Relaxed structures from a DFT study of Au (Fm-3m); in tension along [110]

They can include metastable forms, forms that only their symmetry keeps from distorting, and reference structures, such as a clean host or a free molecule. Many lattices were held, and may come from another functional.

The crystal (Au), relaxed in r2SCAN with its tensile strain held at 1% and its other strains free:
{"group": "Immm", "cell": {"a": 2.915, "b": 2.946, "c": 4.091}, "sites": [["Au", "2a", 0, 0, 0]]}

The crystal (Au), relaxed in r2SCAN with its tensile strain held at 2.5% and its other strains free:
{"group": "Immm", "cell": {"a": 2.913, "b": 2.99, "c": 4.04}, "sites": [["Au", "2a", 0, 0, 0]]}

The crystal (Au), relaxed in r2SCAN with its tensile strain held at 5% and its other strains free:
{"group": "Immm", "cell": {"a": 2.91, "b": 3.063, "c": 3.955}, "sites": [["Au", "2a", 0, 0, 0]]}

The crystal (Au), relaxed in r2SCAN with its tensile strain held at 7.5% and its other strains free:
{"group": "Immm", "cell": {"a": 2.905, "b": 3.136, "c": 3.876}, "sites": [["Au", "2a", 0, 0, 0]]}

The crystal (Au), relaxed in r2SCAN with its tensile strain held at 3.75% and its other strains free:
{"group": "Immm", "cell": {"a": 2.911, "b": 3.026, "c": 3.997}, "sites": [["Au", "2a", 0, 0, 0]]}

The crystal (Au), relaxed in r2SCAN with its tensile strain held at 3.12% and its other strains free:
{"group": "Immm", "cell": {"a": 2.912, "b": 3.008, "c": 4.018}, "sites": [["Au", "2a", 0, 0, 0]]}

The crystal (Au), relaxed in r2SCAN with its tensile strain held at 4.27% and its other strains free:
{"group": "Immm", "cell": {"a": 2.911, "b": 3.041, "c": 3.98}, "sites": [["Au", "2a", 0, 0, 0]]}

The crystal (Au), relaxed in PBEsol with its tensile strain held at 1% and its other strains free:
{"group": "Immm", "cell": {"a": 2.887, "b": 2.916, "c": 4.049}, "sites": [["Au", "2a", 0, 0, 0]]}

The crystal (Au), relaxed in PBEsol with its tensile strain held at 2.5% and its other strains free:
{"group": "Immm", "cell": {"a": 2.887, "b": 2.96, "c": 3.996}, "sites": [["Au", "2a", 0, 0, 0]]}

The crystal (Au), relaxed in PBEsol with its tensile strain held at 7.5% and its other strains free:
{"group": "Immm", "cell": {"a": 2.887, "b": 3.104, "c": 3.822}, "sites": [["Au", "2a", 0, 0, 0]]}

The crystal (Au), relaxed in PBEsol with its tensile strain held at 10% and its other strains free:
{"group": "Immm", "cell": {"a": 2.885, "b": 3.176, "c": 3.742}, "sites": [["Au", "2a", 0, 0, 0]]}

The crystal (Au), relaxed in PBEsol with its tensile strain held at 3.75% and its other strains free:
{"group": "Immm", "cell": {"a": 2.887, "b": 2.996, "c": 3.951}, "sites": [["Au", "2a", 0, 0, 0]]}

The crystal (Au), relaxed in PBEsol with its tensile strain held at 4.37% and its other strains free:
{"group": "Immm", "cell": {"a": 2.887, "b": 3.014, "c": 3.929}, "sites": [["Au", "2a", 0, 0, 0]]}

The crystal (Au), relaxed in PBEsol with its tensile strain held at 6.25% and its other strains free:
{"group": "Immm", "cell": {"a": 2.887, "b": 3.068, "c": 3.864}, "sites": [["Au", "2a", 0, 0, 0]]}

The crystal (Au), relaxed in PBEsol with its tensile strain held at 5% and its other strains free:
{"group": "Immm", "cell": {"a": 2.887, "b": 3.032, "c": 3.907}, "sites": [["Au", "2a", 0, 0, 0]]}

The crystal (Au), relaxed in RPBE with its tensile strain held at 1% and its other strains free:
{"group": "Immm", "cell": {"a": 2.968, "b": 2.999, "c": 4.166}, "sites": [["Au", "2a", 0, 0, 0]]}

The crystal (Au), relaxed in RPBE with its tensile strain held at 2.5% and its other strains free:
{"group": "Immm", "cell": {"a": 2.964, "b": 3.044, "c": 4.117}, "sites": [["Au", "2a", 0, 0, 0]]}

The crystal (Au), relaxed in RPBE with its tensile strain held at 7.5% and its other strains free:
{"group": "Immm", "cell": {"a": 2.954, "b": 3.192, "c": 3.954}, "sites": [["Au", "2a", 0, 0, 0]]}

The crystal (Au), relaxed in RPBE with its tensile strain held at 10% and its other strains free:
{"group": "Immm", "cell": {"a": 2.95, "b": 3.266, "c": 3.875}, "sites": [["Au", "2a", 0, 0, 0]]}

The crystal (Au), relaxed in RPBE with its tensile strain held at 3.75% and its other strains free:
{"group": "Immm", "cell": {"a": 2.961, "b": 3.081, "c": 4.076}, "sites": [["Au", "2a", 0, 0, 0]]}

The crystal (Au), relaxed in RPBE with its tensile strain held at 4.37% and its other strains free:
{"group": "Immm", "cell": {"a": 2.96, "b": 3.099, "c": 4.055}, "sites": [["Au", "2a", 0, 0, 0]]}

The crystal (Au), relaxed in RPBE with its tensile strain held at 6.25% and its other strains free:
{"group": "Immm", "cell": {"a": 2.956, "b": 3.155, "c": 3.994}, "sites": [["Au", "2a", 0, 0, 0]]}

The crystal (Au), relaxed in RPBE with its tensile strain held at 5% and its other strains free:
{"group": "Immm", "cell": {"a": 2.958, "b": 3.118, "c": 4.035}, "sites": [["Au", "2a", 0, 0, 0]]}

The crystal (Au), relaxed in RPBE with its tensile strain held at 5.63% and its other strains free:
{"group": "Immm", "cell": {"a": 2.956, "b": 3.137, "c": 4.015}, "sites": [["Au", "2a", 0, 0, 0]]}
